Relaxed structures from a DFT study of C at the Σ13 (431)[-111] symmetric tilt grain boundary in fcc Cu

They can include metastable forms and reference structures, such as a clean host or a free molecule. Learned potentials proposed many of the starting structures, and made any amorphous part.

A periodic cell (CCu204), relaxed in r2SCAN with the first 30 atoms held:
205
Lattice="8.2576 5.2632 0 -2.0644 10.5264 0 0 0 24.3957" pbc="T T T"
Cu -0.011 1.46 0
Cu 4.099 2.841 0
Cu 1.796 4.2 0
Cu 4.048 5.269 0
Cu 2.053 6.723 0
Cu -0.03 8.105 0
Cu 6.164 8.105 0
Cu 3.86 9.463 0
Cu -0.081 10.531 0
Cu 6.112 10.532 0
Cu 4.118 11.986 0
Cu 5.925 14.727 0
Cu 0.014 5.767 1.167
Cu 6.208 5.767 1.167
Cu 2.079 11.029 1.167
Cu 2.089 2.034 1.319
Cu 4.154 7.297 1.319
Cu 6.218 12.56 1.319
Cu -0.046 3.351 1.593
Cu 2.018 8.614 1.593
Cu 4.084 13.877 1.593
Cu -0.046 3.351 22.803
Cu 2.018 8.614 22.803
Cu 4.084 13.877 22.803
Cu 2.089 2.034 23.076
Cu 4.154 7.297 23.076
Cu 6.218 12.56 23.076
Cu 0.014 5.767 23.229
Cu 6.208 5.767 23.229
Cu 2.079 11.029 23.229
Cu 4.128 4.704 2.208
Cu 0.001 9.969 2.212
Cu 6.195 9.971 2.209
Cu 0.049 0.902 2.388
Cu 2.113 6.168 2.388
Cu 4.178 11.432 2.389
Cu 0.009 7.605 2.746
Cu 6.203 7.606 2.743
Cu 2.074 12.867 2.748
Cu 2.029 3.763 3.062
Cu 4.093 9.028 3.061
Cu 6.158 14.288 3.065
Cu 0.014 5.155 3.508
Cu 6.205 5.153 3.508
Cu 2.08 10.419 3.513
Cu 2.08 1.343 3.798
Cu 4.143 6.608 3.792
Cu 6.209 11.87 3.799
Cu -0.004 2.738 4.122
Cu 2.06 8.002 4.129
Cu 4.126 13.262 4.128
Cu 4.111 4.142 4.556
Cu -0.016 9.404 4.562
Cu 6.176 9.405 4.553
Cu 0.007 0.311 4.853
Cu 2.072 5.577 4.852
Cu 4.139 10.84 4.858
Cu 0.007 6.993 5.202
Cu 6.197 6.994 5.194
Cu 2.07 12.257 5.206
Cu 2.05 3.145 5.554
Cu 4.11 8.409 5.554
Cu 6.178 13.667 5.562
Cu 6.185 4.549 5.921
Cu -0.01 4.553 5.922
Cu 2.056 9.816 5.931
Cu 4.124 5.991 6.242
Cu -0.004 11.25 6.254
Cu 6.192 11.249 6.252
Cu 0.001 2.137 6.595
Cu 2.066 7.398 6.614
Cu 4.13 12.659 6.615
Cu 4.112 3.548 6.971
Cu -0.016 8.809 6.981
Cu 6.173 8.811 6.963
Cu 2.041 4.967 7.314
Cu 4.112 10.226 7.322
Cu 6.177 15.483 7.316
Cu 0.007 6.4 7.621
Cu 6.195 6.396 7.606
Cu 2.07 11.659 7.627
Cu 2.061 2.538 8.037
Cu 4.119 7.809 8.035
Cu 6.186 13.054 8.044
Cu -0.028 3.931 8.373
Cu 6.167 3.931 8.372
Cu 2.039 9.201 8.38
Cu 4.102 5.392 8.655
Cu -0.025 10.65 8.687
Cu 6.17 10.639 8.673
Cu 0.012 1.511 9.053
Cu 2.091 6.791 9.12
Cu 4.154 12.031 9.104
Cu 4.108 2.94 9.427
Cu -0.023 8.202 9.44
Cu 6.171 8.198 9.412
Cu 2.015 4.389 9.759
Cu 4.062 9.64 9.792
Cu 6.131 14.88 9.779
Cu -0.006 5.822 9.964
Cu 6.184 5.832 9.957
Cu 2.047 11.105 9.987
Cu 2.087 1.922 10.583
Cu 4.176 7.21 10.567
Cu 6.24 12.426 10.582
Cu 4.102 13.753 10.835
Cu -0.077 3.24 10.858
Cu 2.028 8.543 10.859
Cu 4.1 4.801 11.003
Cu -0.047 10.03 11.045
Cu 6.15 10.014 11.026
C 1.064 2.355 12.194
Cu 2.123 3.955 12.198
Cu 6.186 5.215 12.165
Cu 0.016 5.33 12.195
Cu 2.341 6.397 12.152
Cu 0.035 7.722 12.167
Cu 6.165 7.664 12.216
Cu 4.113 9.069 12.2
Cu 2.133 10.544 12.21
Cu 4.398 11.597 12.173
Cu 2.13 12.983 12.167
Cu 6.171 14.281 12.182
Cu 0.051 0.867 12.802
Cu 4.111 4.777 13.375
Cu 0.014 9.965 13.393
Cu 6.145 10.014 13.368
Cu 2.04 8.498 13.53
Cu 4.111 13.74 13.527
Cu -0.045 3.302 13.566
Cu 2.167 1.914 13.793
Cu 4.171 7.18 13.819
Cu 6.264 12.412 13.791
Cu 0.013 5.792 14.439
Cu 6.215 5.81 14.397
Cu 2.085 11.076 14.435
Cu 2.047 4.365 14.648
Cu 4.079 9.608 14.611
Cu 6.157 14.838 14.616
Cu 4.144 2.924 14.966
Cu 0.001 8.155 14.983
Cu 6.186 8.18 14.977
Cu 0.039 1.498 15.333
Cu 2.11 6.765 15.287
Cu 4.189 12.021 15.276
Cu 4.136 5.373 15.726
Cu -0.002 10.632 15.726
Cu 6.19 10.618 15.723
Cu -0.008 3.915 16.041
Cu 2.052 9.176 16.021
Cu 4.125 14.442 16.017
Cu 2.087 2.522 16.359
Cu 4.136 7.787 16.359
Cu 6.204 13.034 16.354
Cu 0.025 6.375 16.786
Cu 6.214 6.374 16.771
Cu 2.09 11.647 16.776
Cu 2.066 4.951 17.087
Cu 4.126 10.214 17.07
Cu 6.192 15.463 17.08
Cu 4.131 3.537 17.424
Cu -0.004 8.794 17.425
Cu 6.188 8.79 17.431
Cu 0.019 2.115 17.791
Cu 2.081 7.383 17.787
Cu 4.146 12.646 17.779
Cu 4.142 5.977 18.148
Cu 0.01 11.238 18.146
Cu 6.205 11.231 18.143
Cu 0.005 4.535 18.482
Cu 6.199 4.537 18.473
Cu 2.069 9.804 18.468
Cu 2.065 3.132 18.843
Cu 4.124 8.398 18.839
Cu 6.189 13.652 18.838
Cu 0.017 6.981 19.195
Cu 6.211 6.979 19.194
Cu 2.083 12.248 19.191
Cu 0.02 0.299 19.546
Cu 2.084 5.567 19.545
Cu 4.149 10.831 19.539
Cu 4.123 4.133 19.84
Cu -0.007 9.394 19.839
Cu 6.186 9.393 19.844
Cu 0.007 2.724 20.272
Cu 2.069 7.992 20.268
Cu 4.134 13.253 20.269
Cu 2.089 1.335 20.599
Cu 4.153 6.6 20.599
Cu 6.217 11.859 20.599
Cu 0.02 5.148 20.89
Cu 6.214 5.146 20.888
Cu 2.086 10.412 20.884
Cu 2.033 3.758 21.335
Cu 4.097 9.021 21.331
Cu 6.163 14.281 21.332
Cu 0.014 7.599 21.648
Cu 6.208 7.598 21.648
Cu 2.078 12.864 21.648
Cu 0.053 0.895 22.012
Cu 2.117 6.164 22.009
Cu 4.181 11.425 22.009
Cu 4.131 4.703 22.186
Cu 0.005 9.965 22.185
Cu 6.194 9.963 22.188

A periodic cell (CCu204), relaxed in r2SCAN with the first 30 atoms held:
205
Lattice="8.2576 5.2632 0 -2.0644 10.5264 0 0 0 24.3957" pbc="T T T"
Cu -0.011 1.46 0
Cu 4.099 2.841 0
Cu 1.796 4.2 0
Cu 4.048 5.269 0
Cu 2.053 6.723 0
Cu -0.03 8.105 0
Cu 6.164 8.105 0
Cu 3.86 9.463 0
Cu -0.081 10.531 0
Cu 6.112 10.532 0
Cu 4.118 11.986 0
Cu 5.925 14.727 0
Cu 0.014 5.767 1.167
Cu 6.208 5.767 1.167
Cu 2.079 11.029 1.167
Cu 2.089 2.034 1.319
Cu 4.154 7.297 1.319
Cu 6.218 12.56 1.319
Cu -0.046 3.351 1.593
Cu 2.018 8.614 1.593
Cu 4.084 13.877 1.593
Cu -0.046 3.351 22.803
Cu 2.018 8.614 22.803
Cu 4.084 13.877 22.803
Cu 2.089 2.034 23.076
Cu 4.154 7.297 23.076
Cu 6.218 12.56 23.076
Cu 0.014 5.767 23.229
Cu 6.208 5.767 23.229
Cu 2.079 11.029 23.229
Cu 4.126 4.704 2.208
Cu 0.001 9.967 2.212
Cu 6.193 9.965 2.211
Cu 0.048 0.9 2.385
Cu 2.111 6.169 2.39
Cu 4.177 11.425 2.389
Cu 6.201 7.602 2.744
Cu 2.073 12.866 2.746
Cu 0.009 7.603 2.752
Cu 2.026 3.764 3.058
Cu 4.092 9.021 3.071
Cu 6.157 14.283 3.064
Cu 6.203 5.147 3.503
Cu 0.012 5.154 3.513
Cu 2.077 10.415 3.515
Cu 2.079 1.343 3.801
Cu 4.139 6.603 3.798
Cu 6.207 11.862 3.801
Cu -0.005 2.738 4.119
Cu 2.059 7.997 4.138
Cu 4.125 13.253 4.126
Cu 4.108 4.137 4.552
Cu -0.018 9.402 4.565
Cu 6.176 9.399 4.562
Cu 0.004 0.306 4.843
Cu 2.068 5.573 4.859
Cu 4.135 10.831 4.863
Cu 0.005 6.99 5.212
Cu 6.192 6.985 5.189
Cu 2.07 12.252 5.206
Cu 2.049 3.148 5.551
Cu 4.111 8.398 5.568
Cu 6.178 13.654 5.558
Cu 6.178 4.535 5.912
Cu -0.009 4.551 5.934
Cu 2.054 9.807 5.937
Cu 4.113 5.979 6.25
Cu 6.187 11.242 6.261
Cu -0.006 11.252 6.256
Cu -0.004 2.136 6.583
Cu 2.065 7.389 6.629
Cu 4.133 12.648 6.616
Cu 4.112 3.543 6.969
Cu -0.017 8.799 6.988
Cu 6.171 8.796 6.975
Cu 2.036 4.963 7.339
Cu 4.109 10.211 7.333
Cu 6.172 15.466 7.288
Cu 0 6.394 7.63
Cu 6.176 6.379 7.591
Cu 2.072 11.654 7.627
Cu 2.062 2.554 8.024
Cu 4.108 7.785 8.06
Cu 6.187 13.064 8.064
Cu -0.039 3.927 8.4
Cu 2.041 9.18 8.401
Cu 4.104 14.447 8.373
Cu 4.088 5.37 8.679
Cu 0.005 10.632 8.66
Cu 6.163 10.632 8.68
Cu -0.007 1.512 8.977
Cu 2.083 6.765 9.144
Cu 4.158 12.027 9.104
Cu 4.114 2.928 9.421
Cu 6.148 8.187 9.414
Cu -0.027 8.195 9.463
Cu 1.959 4.352 9.836
Cu 4.076 9.619 9.813
Cu 6.12 14.914 9.805
Cu -0.027 5.828 9.97
Cu 6.148 5.823 9.955
Cu 2.08 11.083 9.989
Cu 2.171 1.932 10.58
Cu 4.164 7.172 10.629
Cu 6.215 12.419 10.586
C 0.476 0.862 10.76
Cu 2.013 8.499 10.894
Cu 4.083 13.735 10.864
Cu -0.056 2.967 10.979
Cu 4.071 4.742 11.024
Cu 6.201 9.963 11.026
Cu -0.046 10.047 11.067
Cu 0.091 5.168 12.138
Cu 2.088 3.789 12.239
Cu 6.178 5.238 12.172
Cu 2.31 6.315 12.212
Cu 0.015 7.64 12.196
Cu 4.133 9.071 12.207
Cu 2.147 10.521 12.207
Cu 4.412 11.59 12.21
Cu 2.105 12.944 12.22
Cu 6.173 14.274 12.211
Cu 6.168 7.682 12.339
Cu 0.129 0.963 12.685
Cu 4.106 4.755 13.38
Cu 0.034 9.98 13.412
Cu 6.186 10.036 13.363
Cu 2.04 8.479 13.521
Cu 4.11 13.758 13.536
Cu -0.01 3.275 13.598
Cu 4.154 7.168 13.821
Cu 6.244 12.437 13.824
Cu 2.149 1.918 13.868
Cu 0.028 5.818 14.362
Cu 6.221 5.829 14.393
Cu 2.096 11.09 14.422
Cu 2.038 4.363 14.629
Cu 4.093 9.624 14.598
Cu 6.168 14.882 14.609
Cu 4.143 2.93 14.979
Cu -0.002 8.164 14.98
Cu 6.181 8.194 14.975
Cu 0.05 1.503 15.295
Cu 2.106 6.764 15.287
Cu 4.181 12.033 15.292
Cu 4.138 5.382 15.725
Cu 0.003 10.638 15.736
Cu 6.199 10.641 15.712
Cu -0.004 3.938 16.03
Cu 2.058 9.187 16.008
Cu 4.129 14.459 16.015
Cu 2.077 2.536 16.372
Cu 4.135 7.796 16.353
Cu 6.203 13.059 16.357
Cu 0.025 6.379 16.757
Cu 6.218 6.387 16.768
Cu 2.089 11.652 16.777
Cu 2.071 4.96 17.084
Cu 4.129 10.219 17.069
Cu 6.195 15.481 17.084
Cu 4.132 3.543 17.427
Cu -0.001 8.799 17.422
Cu 6.192 8.803 17.42
Cu 0.019 2.126 17.783
Cu 2.081 7.39 17.777
Cu 4.147 12.654 17.782
Cu 4.144 5.986 18.145
Cu 0.011 11.247 18.148
Cu 6.207 11.244 18.137
Cu 0.008 4.546 18.474
Cu 6.202 4.546 18.471
Cu 2.071 9.807 18.468
Cu 2.064 3.14 18.845
Cu 4.127 8.402 18.836
Cu 6.193 13.662 18.841
Cu 0.019 6.985 19.183
Cu 6.213 6.988 19.19
Cu 2.083 12.252 19.194
Cu 0.021 0.308 19.544
Cu 2.087 5.573 19.544
Cu 4.149 10.835 19.538
Cu 4.125 4.14 19.838
Cu -0.004 9.399 19.837
Cu 6.188 9.402 19.836
Cu 0.007 2.732 20.268
Cu 2.071 7.994 20.264
Cu 4.135 13.258 20.267
Cu 2.088 1.339 20.6
Cu 4.154 6.603 20.598
Cu 6.218 11.863 20.595
Cu 0.023 5.153 20.885
Cu 6.216 5.152 20.886
Cu 2.086 10.414 20.886
Cu 2.035 3.761 21.335
Cu 4.098 9.023 21.329
Cu 6.163 14.285 21.332
Cu 0.014 7.6 21.642
Cu 6.208 7.602 21.646
Cu 2.079 12.866 21.649
Cu 0.054 0.899 22.011
Cu 2.118 6.165 22.009
Cu 4.182 11.427 22.007
Cu 4.133 4.705 22.186
Cu 0.004 9.964 22.185
Cu 6.198 9.968 22.184

A slab (CCu204), relaxed in r2SCAN with the first 30 atoms held:
205
Lattice="8.2576 5.2632 0 -2.0644 10.5264 0 0 0 36.46" pbc="T T F"
Cu -0.029 3.389 15.951
Cu 2.035 8.652 15.951
Cu 4.101 13.914 15.951
Cu 2.105 2.071 16.213
Cu 4.17 7.334 16.213
Cu 6.234 12.597 16.213
Cu 0.033 5.803 16.358
Cu 6.226 5.803 16.358
Cu 2.098 11.066 16.358
Cu -0.005 1.479 17.526
Cu 4.051 5.285 17.508
Cu 2.059 6.742 17.526
Cu -0.078 10.548 17.508
Cu 6.115 10.548 17.508
Cu 4.125 12.004 17.526
Cu 4.105 2.859 17.551
Cu 1.799 4.215 17.596
Cu -0.025 8.122 17.551
Cu 6.169 8.122 17.551
Cu 3.864 9.479 17.596
Cu 5.928 14.742 17.596
Cu 0.005 5.762 18.693
Cu 6.199 5.762 18.693
Cu 2.071 11.025 18.693
Cu 2.086 2.026 18.859
Cu 4.151 7.29 18.859
Cu 6.215 12.553 18.859
Cu -0.052 3.346 19.14
Cu 2.012 8.609 19.14
Cu 4.077 13.871 19.14
Cu 4.204 4.702 6.502
Cu 0.176 10.144 6.529
Cu 6.105 10.188 6.455
Cu 4.018 13.538 6.725
Cu -0.032 3.45 6.768
Cu 2.097 8.664 6.796
C 4.493 11.468 6.795
Cu 2.387 11.261 7.035
Cu 2.108 2.002 7.077
Cu 4.134 7.187 7.088
Cu 6.187 12.503 7.105
Cu 6.211 5.728 7.366
Cu -0.001 5.829 7.388
Cu 2.056 4.412 7.707
Cu 4.132 9.663 7.696
Cu 6.205 14.903 7.688
Cu -0.002 8.229 8.037
Cu 6.188 8.198 8.008
Cu 4.079 2.949 8.137
Cu -0.003 1.535 8.348
Cu 2.062 6.814 8.399
Cu 4.147 12.052 8.651
Cu 4.128 5.404 8.803
Cu 0.022 10.708 8.8
Cu 6.227 10.644 8.873
Cu 0.009 3.976 9.135
Cu 6.215 3.972 9.121
Cu 2.08 9.291 9.132
Cu 2.052 2.583 9.517
Cu 4.138 7.851 9.479
Cu 6.233 13.122 9.531
Cu 0.035 6.433 9.838
Cu 6.22 6.417 9.808
Cu 2.063 11.677 9.875
Cu 2.086 5.009 10.193
Cu 6.218 15.545 10.178
Cu 4.145 10.23 10.26
Cu 4.147 3.578 10.543
Cu 6.206 8.818 10.53
Cu 0.027 8.861 10.522
Cu 0.013 2.163 10.891
Cu 2.092 7.44 10.894
Cu 4.148 12.71 10.98
Cu 4.161 6.024 11.232
Cu 0.017 11.285 11.256
Cu 6.224 11.287 11.272
Cu 0.022 4.591 11.568
Cu 6.229 4.602 11.574
Cu 2.081 9.849 11.6
Cu 2.072 3.186 11.971
Cu 4.14 8.428 11.978
Cu 6.214 13.721 11.97
Cu 0.037 7.034 12.289
Cu 6.226 7.019 12.289
Cu 2.088 12.287 12.319
Cu 0.04 0.357 12.662
Cu 2.106 5.617 12.657
Cu 4.167 10.871 12.688
Cu 4.149 4.18 12.949
Cu 0.013 9.44 12.959
Cu 6.206 9.435 12.952
Cu 0.015 2.779 13.389
Cu 2.085 8.035 13.398
Cu 4.15 13.312 13.422
Cu 2.102 1.384 13.717
Cu 4.173 6.639 13.71
Cu 6.239 11.915 13.722
Cu 0.046 5.199 13.995
Cu 6.243 5.198 14.007
Cu 2.107 10.453 14.017
Cu 2.051 3.802 14.462
Cu 4.118 9.059 14.471
Cu 6.183 14.331 14.467
Cu 0.032 7.641 14.773
Cu 6.223 7.64 14.771
Cu 2.092 12.904 14.778
Cu 0.073 0.948 15.131
Cu 2.14 6.208 15.131
Cu 4.204 11.469 15.137
Cu 4.162 4.747 15.293
Cu 0.031 10.011 15.297
Cu 6.23 10.01 15.292
Cu 4.114 4.695 19.724
Cu -0.015 9.956 19.723
Cu 6.179 9.956 19.723
Cu 0.04 0.892 19.914
Cu 2.104 6.156 19.915
Cu 4.169 11.418 19.911
Cu 0.002 7.591 20.293
Cu 6.196 7.59 20.292
Cu 2.066 12.854 20.292
Cu 2.021 3.752 20.601
Cu 4.085 9.015 20.601
Cu 6.15 14.278 20.602
Cu 0.004 5.145 21.045
Cu 6.197 5.144 21.044
Cu 2.067 10.407 21.044
Cu 2.072 1.325 21.338
Cu 4.136 6.589 21.338
Cu 6.201 11.851 21.338
Cu -0.01 2.722 21.666
Cu 2.054 7.986 21.667
Cu 4.119 13.247 21.665
Cu 4.11 4.127 22.088
Cu -0.019 9.391 22.088
Cu 6.175 9.39 22.087
Cu 0.003 0.299 22.385
Cu 2.068 5.562 22.385
Cu 4.132 10.825 22.384
Cu -0.003 6.975 22.759
Cu 6.19 6.974 22.758
Cu 2.061 12.237 22.758
Cu 2.046 3.13 23.088
Cu 4.111 8.393 23.088
Cu 6.175 13.656 23.089
Cu -0.01 4.54 23.464
Cu 6.183 4.54 23.463
Cu 2.054 9.803 23.464
Cu 4.121 5.966 23.799
Cu -0.008 11.23 23.8
Cu 6.185 11.23 23.799
Cu -0.01 2.119 24.142
Cu 2.055 7.383 24.142
Cu 4.119 12.646 24.14
Cu 4.113 3.531 24.513
Cu -0.016 8.795 24.513
Cu 6.177 8.795 24.514
Cu 2.052 4.953 24.848
Cu 4.116 10.216 24.846
Cu 6.181 15.48 24.847
Cu -0.012 6.368 25.207
Cu 6.182 6.368 25.207
Cu 2.053 11.631 25.207
Cu 2.047 2.519 25.555
Cu 4.111 7.782 25.555
Cu 6.175 13.046 25.555
Cu -0.019 3.936 25.913
Cu 6.174 3.936 25.913
Cu 2.045 9.199 25.914
Cu 4.11 5.359 26.255
Cu -0.019 10.622 26.256
Cu 6.174 10.623 26.255
Cu -0.012 1.516 26.603
Cu 2.052 6.779 26.604
Cu 4.116 12.042 26.602
Cu 4.105 2.93 26.95
Cu -0.024 8.193 26.951
Cu 6.169 8.194 26.951
Cu 2.043 4.34 27.288
Cu 4.107 9.603 27.287
Cu 6.172 14.867 27.288
Cu -0.037 5.763 27.64
Cu 6.156 5.763 27.64
Cu 2.027 11.026 27.64
Cu 2.03 1.887 28.054
Cu 4.094 7.15 28.054
Cu 6.159 12.413 28.055
Cu -0.035 3.299 28.39
Cu 2.029 8.562 28.391
Cu 4.093 13.825 28.39
Cu 4.101 4.743 28.733
Cu -0.027 10.006 28.734
Cu 6.166 10.007 28.733
Cu -0.019 0.908 29.055
Cu 2.045 6.171 29.055
Cu 4.109 11.434 29.054
Cu -0.027 7.586 29.362
Cu 6.167 7.586 29.362
Cu 2.038 12.849 29.362
Cu 2.044 3.753 29.653
Cu 4.109 9.017 29.652
Cu 6.173 14.279 29.653
Cu 0.007 5.158 29.956
Cu 6.202 5.158 29.956
Cu 2.073 10.422 29.957

A slab (CCu204), relaxed in r2SCAN with the first 30 atoms held:
205
Lattice="8.2576 5.2632 0 -2.0644 10.5264 0 0 0 36.46" pbc="T T F"
Cu -0.029 3.389 15.951
Cu 2.035 8.652 15.951
Cu 4.101 13.914 15.951
Cu 2.105 2.071 16.213
Cu 4.17 7.334 16.213
Cu 6.234 12.597 16.213
Cu 0.033 5.803 16.358
Cu 6.226 5.803 16.358
Cu 2.098 11.066 16.358
Cu -0.005 1.479 17.526
Cu 4.051 5.285 17.508
Cu 2.059 6.742 17.526
Cu -0.078 10.548 17.508
Cu 6.115 10.548 17.508
Cu 4.125 12.004 17.526
Cu 4.105 2.859 17.551
Cu 1.799 4.215 17.596
Cu -0.025 8.122 17.551
Cu 6.169 8.122 17.551
Cu 3.864 9.479 17.596
Cu 5.928 14.742 17.596
Cu 0.005 5.762 18.693
Cu 6.199 5.762 18.693
Cu 2.071 11.025 18.693
Cu 2.086 2.026 18.859
Cu 4.151 7.29 18.859
Cu 6.215 12.553 18.859
Cu -0.052 3.346 19.14
Cu 2.012 8.609 19.14
Cu 4.077 13.871 19.14
Cu 4.171 4.809 6.501
Cu 0.041 10.074 6.501
Cu 6.235 10.073 6.502
Cu 0.015 3.399 6.798
Cu 2.08 8.663 6.798
Cu 4.144 13.926 6.798
Cu 2.07 1.974 7.097
Cu 4.135 7.236 7.097
Cu 6.199 12.499 7.098
Cu 0.016 5.82 7.395
Cu 6.21 5.82 7.393
Cu 2.081 11.083 7.394
Cu 2.071 4.392 7.725
Cu 4.135 9.655 7.726
Cu 6.2 14.918 7.724
Cu 4.127 2.947 8.062
Cu -0.002 8.21 8.062
Cu 6.191 8.21 8.062
Cu 0 1.536 8.405
Cu 2.064 6.8 8.405
Cu 4.129 12.063 8.405
Cu 4.126 5.415 8.818
Cu -0.003 10.678 8.817
Cu 6.19 10.678 8.818
Cu 0.013 3.987 9.158
Cu 6.206 3.987 9.158
Cu 2.078 9.25 9.158
Cu 2.074 2.581 9.515
Cu 4.138 7.845 9.515
Cu 6.202 13.108 9.515
Cu 0.024 6.424 9.845
Cu 6.217 6.424 9.844
Cu 2.088 11.687 9.845
Cu 2.082 5.008 10.209
Cu 4.146 10.271 10.209
Cu 6.21 15.534 10.208
Cu 4.141 3.581 10.531
Cu 0.012 8.845 10.531
Cu 6.205 8.844 10.532
Cu 0.02 2.168 10.908
Cu 2.084 7.432 10.908
Cu 4.148 12.695 10.908
Cu 4.155 6.022 11.251
Cu 0.026 11.286 11.251
Cu 6.219 11.286 11.252
Cu 0.022 4.593 11.588
Cu 6.215 4.593 11.589
Cu 2.086 9.856 11.589
Cu 2.075 3.183 11.973
Cu 4.139 8.447 11.972
Cu 6.203 13.71 11.972
Cu 0.031 7.027 12.298
Cu 6.225 7.027 12.298
Cu 2.096 12.29 12.299
Cu 0.04 0.352 12.67
Cu 2.104 5.616 12.671
Cu 4.168 10.879 12.67
Cu 4.141 4.177 12.953
Cu 0.012 9.44 12.953
Cu 6.205 9.44 12.954
Cu 0.018 2.777 13.396
Cu 2.083 8.04 13.398
Cu 4.148 13.303 13.397
Cu 2.107 1.381 13.716
Cu 4.172 6.645 13.716
Cu 6.236 11.908 13.717
Cu 0.046 5.194 14.009
Cu 6.24 5.194 14.009
Cu 2.111 10.457 14.01
Cu 2.052 3.799 14.467
Cu 4.116 9.062 14.466
Cu 6.18 14.325 14.466
Cu 0.03 7.64 14.77
Cu 6.224 7.64 14.772
Cu 2.095 12.903 14.772
Cu 0.074 0.945 15.132
Cu 2.139 6.207 15.133
Cu 4.203 11.471 15.133
Cu 4.162 4.746 15.293
Cu 0.032 10.009 15.293
Cu 6.225 10.009 15.295
Cu 4.117 4.701 19.726
Cu -0.014 9.954 19.722
Cu 6.18 9.959 19.724
Cu 0.041 0.891 19.91
Cu 2.106 6.161 19.916
Cu 4.169 11.42 19.919
Cu 0.001 7.589 20.294
Cu 6.195 7.593 20.29
Cu 2.067 12.86 20.289
Cu 2.022 3.759 20.587
Cu 4.088 9.018 20.607
Cu 6.149 14.278 20.598
Cu 0.005 5.146 21.045
Cu 6.198 5.147 21.041
Cu 2.071 10.411 21.044
Cu 2.072 1.328 21.331
Cu 4.136 6.593 21.341
Cu 6.201 11.851 21.341
Cu -0.011 2.725 21.658
Cu 2.054 7.988 21.668
Cu 4.12 13.251 21.666
Cu 4.113 4.137 22.088
Cu -0.018 9.389 22.084
Cu 6.176 9.397 22.093
Cu 0.001 0.299 22.374
Cu 2.071 5.568 22.385
Cu 4.131 10.831 22.402
Cu -0.002 6.971 22.764
Cu 6.186 6.979 22.756
Cu 2.063 12.247 22.751
Cu 2.049 3.144 23.061
Cu 4.108 8.398 23.099
Cu 6.178 13.655 23.087
Cu -0.003 4.546 23.469
Cu 6.186 4.544 23.459
Cu 2.055 9.803 23.464
Cu 4.123 5.974 23.808
Cu -0.01 11.228 23.78
Cu 6.188 11.235 23.814
Cu -0.017 2.12 24.12
Cu 2.057 7.377 24.15
Cu 4.125 12.656 24.151
Cu 4.124 3.547 24.516
Cu -0.015 8.78 24.508
Cu 6.174 8.8 24.516
Cu 6.176 15.477 24.836
Cu 2.066 4.964 24.861
Cu 4.116 10.217 24.869
Cu -0.005 6.373 25.226
Cu 6.174 6.37 25.203
Cu 2.058 11.637 25.186
Cu 2.047 2.538 25.483
Cu 4.105 7.78 25.574
Cu 6.184 13.059 25.569
Cu -0.013 3.938 25.902
Cu 6.19 3.957 25.923
Cu 2.047 9.178 25.914
Cu -0.019 10.587 26.204
Cu 4.118 5.374 26.289
Cu 6.179 10.629 26.271
Cu -0.036 1.51 26.573
Cu 2.055 6.776 26.64
Cu 4.129 12.054 26.61
Cu 4.137 2.947 26.937
Cu 6.148 8.199 26.95
Cu -0.022 8.206 26.985
Cu 2.053 4.33 27.323
Cu 4.105 9.596 27.312
Cu 6.176 14.911 27.314
Cu 2.065 10.996 27.584
Cu -0.034 5.759 27.654
Cu 6.185 5.798 27.659
Cu 2.048 1.883 27.809
Cu 4.093 7.152 28.114
Cu 6.158 12.434 28.061
Cu -0.08 3.307 28.314
Cu 2.026 8.554 28.444
Cu 4.094 13.849 28.417
Cu 4.107 4.731 28.772
Cu -0.03 10.022 28.762
Cu 6.152 10.031 28.75
Cu 2.047 6.082 29.084
Cu 4.093 11.449 29.061
Cu 0.29 1.094 29.422
Cu -0.026 7.543 29.372
Cu 6.207 7.62 29.382
Cu 2.027 12.856 29.36
Cu 1.924 3.375 29.726
Cu 4.061 9.072 29.684
C 0.332 11.83 29.665
Cu 6.191 14.289 29.656
Cu 6.334 5.235 29.932
Cu 0.042 5.057 29.956
Cu 1.944 10.54 30.003
